Relaxed structures from a DFT study of interstitial H in amorphous In-Sn-Zn oxide (In:Sn:Zn = 3:1:2)

They can include metastable forms and reference structures, such as a clean host or a free molecule. Learned potentials proposed many of the starting structures, and made any amorphous part.

A periodic cell (HIn30O85Sn10Zn20, charge +1), relaxed in r2SCAN:
146
Lattice="12.2497 0 0 0 12.2497 0 0 0 12.2497" pbc="T T T"
In 2.107 6.198 0.036
In 11.294 6.388 0.201
O 9.254 5.876 0.318
O 1.919 8.537 0.266
O 5.325 8.636 0.252
O 10.044 11.164 0.345
O 8.955 1.467 0.636
In 5.224 6.425 0.725
In 7.534 12.12 0.719
In 9.462 3.613 0.818
O 5.382 4.23 0.898
O 8.133 8.609 0.959
Sn 10.011 9.275 1.128
O 2.55 11.657 1.094
O 4.399 1.651 1.296
O 5.557 11.447 1.345
O 1.513 2.493 1.516
In 3.477 3.467 1.479
O 0.512 5.448 1.485
In 10.691 0.694 1.634
O 3.404 6.098 1.656
O 11.168 2.825 1.87
O 10.763 7.558 1.915
Zn 5.401 9.621 1.899
Zn 8.472 6.711 1.96
In 1.867 9.866 1.962
O 0.071 11.678 2.205
O 6.504 6.305 2.348
Zn 6.628 4.245 2.442
O 8.553 4.316 2.522
In 1.622 0.733 2.678
Sn 0.456 3.895 2.792
O 3.69 9.34 2.834
O 7.512 12.164 2.896
In 5.32 0.612 2.988
O 9.813 10.038 3.011
O 6.013 2.603 3.376
O 2.57 4.097 3.352
Zn 11.712 7.514 3.532
O 0.528 9.253 3.47
O 6.394 9.143 3.634
In 3.134 6.082 3.695
Zn 7.994 10.328 3.729
O 3.312 1.056 3.848
O 10.354 0.577 3.858
O 0.732 2.271 4.042
O 8.742 6.871 3.962
In 11.475 10.928 4.058
O 1.25 6.675 4.225
In 6.639 7.053 4.307
O 11.416 4.456 4.364
Zn 8.457 0.664 4.476
In 9.177 4.789 4.465
O 4.509 7.262 4.692
Sn 4.612 9.367 4.686
O 5.039 11.438 4.699
O 6.851 4.913 4.914
Zn 1.645 8.446 4.929
O 0.906 11.932 4.872
In 11.125 2.213 5.005
In 2.527 2.581 5.222
Zn 3.035 11.831 5.17
O 9.129 2.756 5.262
Sn 6.144 3.051 5.279
O 11.183 7.383 5.399
O 2.802 9.877 5.413
O 8.231 11.057 5.558
Zn 0.274 5.665 5.696
O 6.947 1.225 5.781
O 4.315 3.459 5.813
Zn 9.218 7.491 5.927
O 1.834 4.36 6.156
O 7.219 7.641 6.365
O 11.43 10.651 6.397
O 9.094 5.547 6.47
In 6.262 11.522 6.473
O 2.497 0.828 6.626
O 5.043 9.578 6.729
O 12.191 1.945 6.823
O 1.584 7.939 6.884
In 11.819 8.635 6.915
Sn 0.654 12.133 6.88
Zn 3.592 4.824 7.097
In 7.02 5.62 7.073
O 6.758 3.461 7.201
In 8.448 2.145 7.259
O 9.867 0.627 7.365
Zn 3.107 9.304 7.387
In 9.371 10.816 7.439
O 9.777 8.615 7.607
O 5.007 5.944 7.696
Zn 1.052 3.867 7.842
O 12.154 5.558 7.758
Zn 6.474 8.75 7.845
Zn 10.234 5.17 7.89
O 2.011 10.922 8.013
O 5.206 0.266 8.148
O 7.327 10.613 8.15
O 3.534 2.462 8.409
O 9.879 3.304 8.374
Sn 11.146 1.781 8.64
In 5.617 2.454 8.636
In 3.18 0.35 8.722
O 2.504 5.059 8.835
In 1.443 6.866 8.836
O 0.052 0.149 8.863
O 12.164 8.438 9.005
O 7.43 1.452 9.068
O 7.325 5.43 9.117
O 2.668 8.595 9.289
Zn 1.173 9.928 9.482
O 10.113 10.428 9.545
O 0.348 3.081 9.551
In 5.339 6.017 9.747
O 10.196 6.116 9.708
O 5.816 8.391 9.699
Sn 10.268 8.387 9.694
In 6.46 11.743 9.751
Zn 11.741 4.856 9.98
In 3.009 3.407 10.125
O 10.084 1.07 10.217
O 5.129 3.804 10.237
O 8.451 7.873 10.233
O 4.401 11.019 10.5
Zn 8.452 1.95 10.678
Sn 8.415 5.716 10.721
O 2.79 1.098 10.751
In 4.028 8.908 10.794
Sn 11.039 11.666 10.814
O 0.594 6.312 10.859
O 0.527 10.655 11.098
O 3.889 6.673 11.172
O 7.377 10.684 11.335
O 8.051 3.723 11.403
Sn 7.084 8.672 11.416
O 6.326 1.054 11.491
O 6.7 6.51 11.511
O 11.087 4.175 11.714
O 10.853 8.417 11.682
Zn 6.12 3.053 11.796
Zn 1.516 12.193 11.761
O 2.3 4.044 11.91
O 12.047 0.866 12.023
In 0.393 2.868 12.004
H 1.185 8.869 11.961
In 4.321 0.153 12.13

A periodic cell (HIn30O85Sn10Zn20, charge +1), relaxed in HSE06:
146
Lattice="12.2497 0 0 0 12.2497 0 0 0 12.2497" pbc="T T T"
In 2.117 6.201 0.022
In 11.305 6.396 0.217
O 5.345 8.624 0.248
O 9.275 5.868 0.321
O 1.88 8.521 0.297
O 10.095 11.151 0.35
O 8.965 1.452 0.637
In 5.236 6.413 0.72
In 7.513 12.145 0.729
In 9.474 3.606 0.825
O 5.37 4.215 0.91
O 8.15 8.609 0.957
Sn 10.018 9.275 1.129
O 2.537 11.643 1.07
O 4.328 1.626 1.325
O 5.551 11.463 1.359
O 1.496 2.517 1.489
In 3.467 3.465 1.466
O 0.519 5.452 1.484
In 10.704 0.696 1.629
O 3.41 6.127 1.633
O 11.154 2.817 1.891
O 10.775 7.574 1.914
Zn 5.398 9.627 1.891
Zn 8.467 6.703 1.959
In 1.882 9.863 1.96
O 0.087 11.721 2.221
O 6.497 6.293 2.349
Zn 6.622 4.231 2.462
O 8.549 4.294 2.519
In 1.651 0.758 2.62
Sn 0.448 3.893 2.77
O 3.696 9.373 2.839
O 7.505 12.164 2.893
In 5.301 0.606 3
O 9.83 10.041 3.007
O 2.559 4.118 3.318
O 6.01 2.579 3.394
Zn 11.719 7.542 3.536
O 0.543 9.277 3.463
O 6.393 9.139 3.643
In 3.117 6.102 3.656
Zn 8.001 10.335 3.735
O 10.353 0.573 3.851
O 3.288 1.041 3.85
O 0.74 2.273 4.014
O 8.723 6.839 3.962
In 11.488 10.945 4.044
O 1.26 6.692 4.236
O 11.417 4.45 4.342
In 6.628 7.04 4.305
Zn 8.452 0.667 4.472
In 9.166 4.768 4.46
O 4.5 7.271 4.652
Sn 4.622 9.375 4.682
O 5.036 11.446 4.71
O 6.839 4.889 4.918
Zn 1.638 8.463 4.943
O 0.895 11.916 4.904
In 11.133 2.21 4.966
In 2.508 2.577 5.207
Zn 3.006 11.829 5.174
O 9.142 2.743 5.261
Sn 6.129 3.04 5.288
O 11.175 7.405 5.4
O 2.822 9.872 5.413
O 8.214 11.059 5.571
Zn 0.274 5.66 5.684
O 6.941 1.232 5.796
O 4.301 3.44 5.787
Zn 9.212 7.465 5.926
O 1.821 4.331 6.161
O 7.21 7.608 6.361
O 11.414 10.648 6.413
O 9.087 5.524 6.462
In 6.257 11.529 6.479
O 2.467 0.852 6.63
O 5.055 9.58 6.716
O 12.137 1.902 6.795
O 1.554 7.974 6.899
In 11.79 8.64 6.925
Sn 0.632 12.129 6.884
Zn 3.597 4.774 7.113
In 7.023 5.6 7.077
O 6.753 3.447 7.205
In 8.443 2.137 7.253
O 9.825 0.61 7.41
Zn 3.101 9.323 7.385
In 9.358 10.811 7.449
O 9.763 8.617 7.631
O 12.14 5.573 7.748
O 5.019 5.897 7.714
Zn 6.484 8.756 7.83
Zn 1.032 3.894 7.853
Zn 10.221 5.158 7.895
O 2.022 10.949 8.014
O 5.196 0.269 8.17
O 7.314 10.626 8.156
O 3.567 2.507 8.407
O 9.87 3.285 8.365
Sn 11.132 1.767 8.624
In 3.166 0.406 8.678
In 5.637 2.449 8.655
O 0.049 0.157 8.846
O 2.479 5.075 8.833
In 1.428 6.881 8.83
O 12.152 8.436 9.007
O 7.425 1.447 9.086
O 7.352 5.454 9.122
O 2.674 8.593 9.299
O 0.316 3.079 9.535
Zn 1.177 9.927 9.465
O 10.117 10.428 9.56
In 5.376 6.031 9.748
O 10.191 6.109 9.715
O 5.848 8.38 9.702
Sn 10.271 8.399 9.71
In 6.449 11.734 9.767
Zn 11.734 4.862 10.001
In 3.049 3.455 10.113
O 10.112 1.07 10.227
O 5.153 3.815 10.233
O 8.471 7.876 10.27
O 4.452 10.988 10.552
O 2.817 1.08 10.715
Zn 8.479 1.955 10.667
Sn 8.429 5.725 10.733
In 4.066 8.897 10.772
Sn 11.044 11.663 10.822
O 0.598 6.314 10.867
O 0.522 10.661 11.073
O 3.91 6.669 11.163
O 8.077 3.728 11.405
Sn 7.099 8.681 11.429
O 7.382 10.692 11.356
O 6.31 1.064 11.515
O 6.715 6.506 11.518
O 11.107 4.167 11.739
O 10.856 8.411 11.689
Zn 1.529 12.184 11.72
Zn 6.146 3.075 11.791
O 2.309 4.041 11.888
O 12.067 0.868 12.014
In 0.405 2.857 11.963
H 1.164 8.856 11.981
In 4.323 0.152 12.134

A periodic cell (In30O85Sn10Zn20), relaxed in r2SCAN:
145
Lattice="12.2497 0 0 0 12.2497 0 0 0 12.2497" pbc="T T T"
In 2.14 6.275 0.085
In 11.374 6.438 0.231
O 2.319 8.432 0.178
O 5.325 8.562 0.248
O 9.377 5.834 0.277
O 9.902 11.177 0.365
In 5.267 6.313 0.638
In 7.471 12.187 0.693
O 8.892 1.5 0.809
In 9.576 3.557 0.791
O 5.449 4.101 0.773
O 8.111 8.589 0.951
Sn 9.975 9.288 1.139
O 5.506 11.417 1.35
O 2.528 11.509 1.271
O 4.201 1.564 1.447
O 1.456 2.495 1.495
In 3.503 3.479 1.507
O 0.574 5.582 1.59
O 3.497 5.916 1.648
In 10.628 0.736 1.709
Zn 8.494 6.624 1.911
O 10.766 7.584 1.918
In 2.013 9.575 1.879
Zn 5.428 9.575 1.903
O 0.015 11.801 2.22
O 11.009 2.821 2.258
Zn 6.661 4.18 2.35
O 6.504 6.254 2.291
O 8.568 4.38 2.436
In 1.661 0.731 2.74
Sn 0.459 3.877 2.725
O 3.771 9.15 2.889
O 7.443 12.157 2.914
In 5.291 0.573 3.032
O 9.807 10.033 3.032
O 5.899 2.651 3.361
O 2.623 4.08 3.402
O 0.584 9.258 3.392
Zn 11.764 7.512 3.505
In 3.145 6.103 3.664
O 6.411 9.126 3.651
Zn 7.991 10.325 3.75
O 10.307 0.503 3.947
O 8.746 6.858 3.917
O 3.33 1.055 3.969
In 11.515 10.922 4.03
O 0.782 2.299 4.061
In 6.651 7.038 4.242
O 1.291 6.72 4.26
O 11.469 4.532 4.363
In 9.231 4.798 4.397
Zn 8.419 0.62 4.481
O 4.541 7.196 4.749
Sn 4.634 9.318 4.741
O 5.027 11.393 4.727
In 11.104 2.245 4.855
O 6.823 4.934 4.875
Zn 1.636 8.496 4.948
O 0.951 11.908 4.88
O 9.103 2.781 5.198
In 2.533 2.587 5.281
Sn 6.119 3.087 5.253
Zn 3.05 11.843 5.285
O 11.176 7.501 5.356
O 2.826 9.88 5.447
O 8.153 11.054 5.59
O 6.882 1.235 5.743
Zn 0.285 5.679 5.688
Zn 9.241 7.512 5.878
O 4.372 3.222 6.172
O 1.924 4.406 6.163
O 7.262 7.678 6.328
O 9.173 5.548 6.416
O 11.4 10.702 6.387
In 6.184 11.546 6.521
O 2.457 0.884 6.731
O 12.091 1.955 6.738
O 5.032 9.556 6.773
O 1.546 7.999 6.904
In 11.796 8.702 6.915
Sn 0.638 12.163 6.878
Zn 3.611 5.028 6.978
In 7.101 5.637 6.993
In 8.398 2.128 7.155
O 6.809 3.508 7.151
O 9.792 0.633 7.377
In 9.309 10.831 7.439
Zn 3.083 9.35 7.452
O 5.085 5.999 7.612
O 9.76 8.653 7.621
O 12.155 5.57 7.678
Zn 6.504 8.783 7.84
Zn 1.133 3.921 7.884
Zn 10.253 5.165 7.906
O 1.966 10.933 8.079
O 5.023 0.288 8.154
O 7.254 10.673 8.191
In 5.404 2.462 8.365
O 9.736 3.292 8.456
Sn 11.115 1.796 8.562
O 2.516 5.216 8.708
O 0.05 0.215 8.836
In 1.347 6.925 8.844
O 3.362 2.47 8.861
In 2.985 0.385 8.988
O 7.276 1.498 8.964
O 7.489 5.618 9.02
O 12.127 8.489 9.012
O 2.652 8.593 9.327
O 0.267 3.112 9.465
O 10.024 10.496 9.544
In 5.532 6.22 9.635
Zn 1.16 9.936 9.591
O 10.268 6.092 9.729
O 5.761 8.44 9.725
Sn 10.257 8.476 9.712
In 6.347 11.855 9.773
O 5.428 3.928 10.002
Zn 8.556 2.358 10.127
O 10.036 1.154 10.177
In 3.375 4.069 10.186
Zn 11.698 4.778 10.159
O 8.45 7.929 10.219
O 4.249 11.079 10.529
Sn 8.488 5.774 10.704
O 0.624 6.27 10.87
In 3.891 8.938 10.938
Sn 10.893 11.735 10.855
O 2.388 0.959 11.053
O 3.957 6.345 11.081
O 0.308 10.632 11.104
O 8.161 3.776 11.325
O 7.283 10.73 11.321
Sn 7.067 8.72 11.414
O 6.138 1.051 11.505
O 6.778 6.531 11.488
Zn 6.233 3.03 11.599
In 0.773 2.577 11.677
O 10.794 8.416 11.692
O 11.352 3.964 11.895
O 2.377 4.055 11.929
O 11.893 0.849 12.085
Zn 1.261 11.921 12.124
In 4.165 0.157 12.203

A periodic cell (In30O85Sn10Zn20), relaxed in HSE06:
145
Lattice="12.2497 0 0 0 12.2497 0 0 0 12.2497" pbc="T T T"
In 2.142 6.278 0.076
In 11.373 6.461 0.235
O 2.342 8.427 0.187
O 9.392 5.83 0.283
O 5.343 8.541 0.255
O 9.946 11.165 0.378
In 5.274 6.298 0.646
In 7.465 12.196 0.71
O 8.912 1.482 0.802
In 9.579 3.553 0.797
O 5.435 4.093 0.812
O 8.124 8.583 0.955
Sn 9.974 9.287 1.147
O 2.509 11.509 1.221
O 4.159 1.556 1.447
O 5.506 11.434 1.367
O 1.444 2.512 1.466
In 3.481 3.478 1.479
O 0.565 5.567 1.565
O 3.492 5.934 1.634
In 10.648 0.742 1.702
Zn 8.482 6.609 1.917
O 10.783 7.604 1.914
In 2.028 9.589 1.867
Zn 5.433 9.58 1.898
O 11.015 2.819 2.237
O 0.026 11.836 2.243
O 6.496 6.241 2.304
Zn 6.656 4.168 2.386
O 8.569 4.362 2.44
In 1.683 0.753 2.672
Sn 0.45 3.879 2.709
O 3.776 9.213 2.891
O 7.442 12.149 2.914
In 5.276 0.57 3.034
O 9.821 10.03 3.034
O 5.935 2.605 3.381
O 2.588 4.097 3.357
O 0.603 9.277 3.376
Zn 11.762 7.547 3.515
In 3.126 6.103 3.642
O 6.412 9.116 3.667
Zn 7.995 10.327 3.763
O 10.304 0.508 3.937
O 3.302 1.04 3.949
O 8.726 6.827 3.924
O 0.776 2.294 4.027
In 11.523 10.939 4.016
O 11.459 4.52 4.342
O 1.295 6.733 4.262
In 6.638 7.02 4.253
In 9.217 4.78 4.403
Zn 8.413 0.623 4.48
O 4.525 7.206 4.705
Sn 4.643 9.331 4.734
O 5.028 11.408 4.741
In 11.106 2.241 4.832
O 6.82 4.904 4.89
O 0.942 11.885 4.904
Zn 1.633 8.511 4.953
O 9.112 2.772 5.211
In 2.505 2.587 5.25
Sn 6.105 3.067 5.265
Zn 3.023 11.839 5.268
O 11.158 7.519 5.36
O 2.847 9.873 5.446
O 8.142 11.057 5.607
Zn 0.282 5.67 5.674
O 6.883 1.237 5.771
Zn 9.225 7.485 5.883
O 4.331 3.285 6.044
O 1.889 4.383 6.161
O 7.245 7.639 6.335
O 9.152 5.526 6.421
O 11.385 10.7 6.399
In 6.181 11.553 6.533
O 2.432 0.907 6.716
O 12.048 1.915 6.71
O 5.045 9.562 6.758
O 1.511 8.041 6.913
In 11.76 8.706 6.921
Sn 0.62 12.159 6.867
Zn 3.612 4.97 6.992
In 7.088 5.609 7.009
In 8.396 2.127 7.163
O 6.773 3.478 7.169
O 9.764 0.624 7.415
Zn 3.079 9.367 7.449
In 9.296 10.836 7.45
O 5.087 5.952 7.649
O 9.74 8.667 7.645
O 12.137 5.595 7.673
Zn 6.502 8.783 7.836
Zn 1.109 3.959 7.889
Zn 10.24 5.162 7.914
O 1.988 10.965 8.067
O 5.027 0.3 8.199
O 7.24 10.68 8.198
O 9.741 3.271 8.449
Sn 11.116 1.783 8.548
In 5.474 2.453 8.477
O 2.491 5.245 8.707
O 0.075 0.231 8.806
O 3.417 2.544 8.806
In 1.333 6.95 8.837
In 2.964 0.477 8.898
O 7.303 1.48 9.001
O 7.496 5.614 9.035
O 12.105 8.49 9.013
O 2.655 8.597 9.335
O 0.256 3.111 9.45
Zn 1.16 9.948 9.549
O 10.023 10.507 9.561
O 10.257 6.076 9.741
In 5.556 6.224 9.652
O 5.78 8.422 9.741
Sn 10.248 8.499 9.727
In 6.338 11.816 9.804
Zn 8.598 2.341 10.149
O 5.432 3.929 10.061
O 10.085 1.149 10.185
In 3.382 4.11 10.166
Zn 11.696 4.783 10.172
O 8.462 7.922 10.25
O 4.333 11.021 10.599
Sn 8.495 5.769 10.718
O 0.618 6.281 10.883
In 3.903 8.93 10.945
Sn 10.897 11.727 10.877
O 2.451 0.953 10.974
O 3.97 6.323 11.083
O 0.311 10.64 11.066
O 8.176 3.771 11.336
Sn 7.075 8.713 11.43
O 7.305 10.719 11.352
O 6.149 1.049 11.526
O 6.79 6.519 11.504
Zn 6.248 3.036 11.643
In 0.75 2.596 11.667
O 10.789 8.427 11.697
O 11.338 3.942 11.886
O 2.376 4.045 11.895
Zn 1.311 11.935 12.019
O 11.932 0.841 12.075
In 4.184 0.152 12.197

A periodic cell (HIn30O85Sn10Zn20, charge +1), relaxed in r2SCAN:
146
Lattice="12.2497 0 0 0 12.2497 0 0 0 12.2497" pbc="T T T"
In 4.289 0.132 0.005
In 2.114 6.261 0.018
In 11.301 6.425 0.184
O 2.258 8.436 0.175
O 9.259 5.896 0.313
O 5.338 8.594 0.298
O 9.973 11.196 0.368
In 5.246 6.377 0.688
In 7.529 12.181 0.716
O 8.918 1.514 0.801
In 9.44 3.621 0.802
O 5.449 4.16 0.775
O 8.11 8.613 0.951
Sn 9.982 9.298 1.125
O 2.527 11.58 1.194
O 4.327 1.633 1.411
In 3.494 3.511 1.406
O 5.575 11.428 1.4
O 1.511 2.537 1.518
O 0.528 5.493 1.475
O 3.451 5.913 1.615
In 10.647 0.772 1.711
In 1.986 9.643 1.82
O 11.141 2.893 1.914
Zn 8.44 6.716 1.94
O 10.776 7.598 1.894
Zn 5.449 9.585 1.935
O 0.015 11.829 2.243
Zn 6.618 4.208 2.377
O 6.473 6.274 2.351
O 8.531 4.337 2.513
In 1.66 0.75 2.661
Sn 0.448 3.929 2.77
O 3.744 9.241 2.887
O 7.5 12.185 2.934
In 5.341 0.614 3.038
O 9.832 10.059 3.025
O 2.619 4.123 3.35
O 5.923 2.664 3.409
O 0.585 9.32 3.393
Zn 11.727 7.595 3.501
In 3.145 6.151 3.631
O 6.423 9.145 3.682
Zn 8.016 10.339 3.747
O 3.322 1.058 3.874
O 8.737 6.883 3.946
O 10.356 0.598 3.961
O 0.741 2.308 4.035
In 11.521 10.969 4.049
O 1.265 6.747 4.16
In 6.639 7.052 4.306
O 11.435 4.504 4.364
In 9.194 4.82 4.44
Zn 8.462 0.651 4.502
O 4.516 7.239 4.738
Sn 4.631 9.352 4.734
O 5.04 11.433 4.739
O 6.817 4.948 4.944
Zn 1.652 8.508 4.898
In 11.15 2.26 5.023
O 0.938 11.956 4.961
In 2.593 2.728 5.051
Zn 3.044 11.84 5.16
O 9.143 2.811 5.268
Sn 6.144 3.086 5.299
O 11.188 7.442 5.364
O 2.818 9.897 5.462
O 8.23 11.073 5.583
Zn 0.283 5.746 5.651
O 6.926 1.234 5.789
Zn 9.223 7.516 5.921
O 4.352 3.232 6.124
O 1.917 4.479 6.064
O 7.235 7.666 6.381
O 11.447 10.672 6.421
O 2.459 1.006 6.519
O 9.117 5.56 6.459
In 6.263 11.496 6.51
O 5.055 9.562 6.765
O 12.206 2.131 6.875
O 1.572 7.912 6.855
In 11.828 8.655 6.914
Sn 0.677 12.14 6.943
Zn 3.575 4.975 7.016
In 7.041 5.646 7.069
In 8.444 2.139 7.2
O 6.789 3.483 7.206
O 9.917 0.678 7.341
H 2.886 1.502 7.311
Zn 3.103 9.277 7.421
In 9.395 10.844 7.432
O 9.785 8.641 7.599
Zn 1.004 3.85 7.702
O 12.128 5.524 7.703
O 5.013 5.993 7.657
Zn 10.206 5.163 7.911
Zn 6.47 8.749 7.909
O 2.035 10.946 8.06
O 5.164 0.166 8.212
O 7.361 10.633 8.178
In 5.454 2.369 8.41
O 3.34 2.069 8.53
O 9.769 3.296 8.531
Sn 11.168 1.818 8.653
O 2.477 4.974 8.745
O 0.082 0.21 8.845
In 1.422 6.823 8.814
O 7.366 1.495 8.992
O 12.148 8.418 8.997
O 7.33 5.449 9.109
In 3.247 0 9.215
O 2.655 8.55 9.273
O 10.109 10.475 9.536
O 0.346 3.105 9.568
Zn 1.161 9.82 9.613
In 5.337 5.984 9.712
O 10.193 6.139 9.696
O 5.741 8.425 9.74
Sn 10.249 8.431 9.683
In 6.579 11.838 9.773
O 5.058 3.706 10.048
Zn 11.733 4.858 9.991
In 2.923 3.354 10.073
O 10.046 1.107 10.198
Zn 8.606 2.372 10.212
O 8.416 7.921 10.19
O 4.247 10.963 10.62
Sn 8.421 5.787 10.712
O 0.59 6.295 10.823
Sn 10.964 11.708 10.867
O 2.716 1.09 11
In 3.88 8.812 10.951
O 3.925 6.554 11.137
O 0.459 10.734 11.084
O 8.051 3.777 11.35
Sn 7.034 8.697 11.398
O 7.352 10.707 11.353
O 6.21 1.011 11.486
O 6.708 6.525 11.488
Zn 6.13 3.007 11.614
O 11.075 4.178 11.721
O 10.792 8.434 11.665
O 2.286 4.063 11.862
In 0.404 2.879 11.99
Zn 1.41 12.161 11.951
O 11.968 0.909 12.054

A periodic cell (HIn30O85Sn10Zn20, charge +1), relaxed in r2SCAN:
146
Lattice="12.2497 0 0 0 12.2497 0 0 0 12.2497" pbc="T T T"
In 2.109 6.204 0.043
In 11.295 6.389 0.221
O 5.311 8.654 0.25
O 9.257 5.883 0.326
O 1.876 8.512 0.306
O 10.03 11.169 0.368
In 5.229 6.426 0.717
In 7.526 12.189 0.696
O 8.959 1.482 0.788
In 9.464 3.587 0.826
O 5.412 4.211 0.843
O 8.122 8.615 0.965
Sn 9.998 9.279 1.145
O 2.542 11.637 1.107
O 4.338 1.631 1.345
O 5.556 11.457 1.338
O 1.522 2.512 1.524
In 3.5 3.487 1.482
O 0.524 5.464 1.499
In 10.696 0.702 1.681
O 3.421 6.048 1.655
O 11.182 2.841 1.903
O 10.753 7.561 1.931
Zn 5.391 9.639 1.902
Zn 8.474 6.701 1.967
In 1.854 9.859 1.985
O 0.081 11.694 2.236
O 6.499 6.302 2.345
Zn 6.636 4.241 2.405
O 8.558 4.34 2.519
In 1.652 0.748 2.67
Sn 0.474 3.904 2.803
O 3.684 9.324 2.842
O 7.482 12.163 2.905
In 5.316 0.609 2.998
O 9.808 10.046 3.027
O 5.978 2.633 3.363
O 2.594 4.094 3.373
Zn 11.705 7.512 3.546
O 0.516 9.253 3.493
O 6.386 9.142 3.637
In 3.132 6.089 3.693
Zn 7.981 10.332 3.729
O 10.356 0.575 3.899
O 3.315 1.048 3.881
O 8.744 6.877 3.973
O 0.751 2.276 4.055
In 11.474 10.929 4.08
O 1.247 6.673 4.227
In 6.64 7.058 4.305
O 11.427 4.464 4.375
Zn 8.452 0.65 4.457
In 9.189 4.802 4.466
O 4.509 7.256 4.702
Sn 4.607 9.361 4.695
O 5.033 11.427 4.708
O 6.847 4.934 4.916
Zn 1.639 8.437 4.943
O 0.899 11.936 4.897
In 11.143 2.222 5.003
In 2.537 2.575 5.247
Zn 3.03 11.824 5.192
O 9.15 2.779 5.263
Sn 6.139 3.074 5.261
O 11.183 7.375 5.417
O 2.796 9.866 5.426
O 8.224 11.062 5.566
O 6.941 1.236 5.749
Zn 0.269 5.664 5.714
O 4.33 3.4 5.912
Zn 9.221 7.486 5.947
O 1.854 4.38 6.157
O 7.227 7.649 6.371
O 11.424 10.65 6.414
O 9.104 5.533 6.486
In 6.255 11.525 6.475
O 2.495 0.818 6.648
O 5.041 9.573 6.738
O 12.191 1.999 6.844
O 1.574 7.916 6.895
In 11.816 8.638 6.926
Sn 0.663 12.129 6.896
Zn 3.579 4.875 7.085
In 7.024 5.63 7.075
In 8.438 2.121 7.196
O 6.779 3.475 7.179
O 9.881 0.638 7.369
Zn 3.104 9.292 7.4
In 9.369 10.82 7.445
O 9.774 8.622 7.624
O 5.009 5.959 7.693
Zn 1.065 3.844 7.841
O 12.129 5.509 7.779
Zn 10.201 5.136 7.935
Zn 6.483 8.767 7.851
O 2.007 10.902 8.027
O 5.195 0.277 8.134
O 7.326 10.64 8.161
O 3.469 2.419 8.444
In 5.557 2.465 8.541
O 9.778 3.264 8.519
Sn 11.164 1.776 8.645
In 3.179 0.306 8.781
O 2.503 5.057 8.837
In 1.432 6.856 8.847
O 0.07 0.154 8.859
O 7.396 1.486 9.014
O 12.162 8.434 9.014
O 7.339 5.455 9.121
O 2.656 8.585 9.3
Zn 1.162 9.925 9.504
O 0.333 3.08 9.564
O 10.114 10.446 9.555
In 5.341 6.023 9.746
O 10.197 6.13 9.721
O 5.82 8.405 9.699
Sn 10.272 8.405 9.709
In 6.474 11.807 9.758
Zn 11.747 4.862 9.996
In 3.017 3.413 10.142
O 10.085 1.093 10.23
O 5.138 3.81 10.181
O 8.451 7.905 10.247
Zn 8.616 2.314 10.269
O 4.36 11.042 10.47
Sn 8.417 5.771 10.733
O 2.757 1.099 10.795
In 4.034 8.924 10.779
O 0.59 6.315 10.87
Sn 11.007 11.678 10.854
O 0.497 10.659 11.108
O 3.89 6.68 11.174
O 7.368 10.716 11.335
O 8.071 3.758 11.38
Sn 7.077 8.709 11.424
O 6.24 1.051 11.477
O 6.697 6.537 11.509
Zn 6.154 3.035 11.723
O 11.088 4.17 11.728
O 10.851 8.421 11.699
Zn 1.495 12.18 11.786
O 2.303 4.054 11.915
O 12.031 0.867 12.049
In 0.4 2.863 12.011
H 1.141 8.834 11.999
In 4.302 0.162 12.139
